Relaxed crystal structures

Sc2Tc3Ni (R-3m), relaxed in r2SCAN:
{"group": "R-3m", "cell": {"a": 5.041, "c": 13.079}, "sites": [["Sc", "6c", 0, 0, 0.3761], ["Tc", "9d", 0.5, 0, 0.5], ["Ni", "3a", 0, 0, 0]]}

Sc2Tc3Si (R-3m), relaxed in r2SCAN:
{"group": "R-3m", "cell": {"a": 5.189, "c": 12.584}, "sites": [["Sc", "6c", 0, 0, 0.377], ["Tc", "9d", 0.5, 0, 0.5], ["Si", "3a", 0, 0, 0]]}

Sc3ZrS4 (Pm-3m), relaxed in r2SCAN:
{"group": "Pm-3m", "cell": {"a": 5.215}, "sites": [["Zr", "1a", 0, 0, 0], ["Sc", "3c", 0, 0.5, 0.5], ["S", "1b", 0.5, 0.5, 0.5], ["S", "3d", 0.5, 0, 0]]}
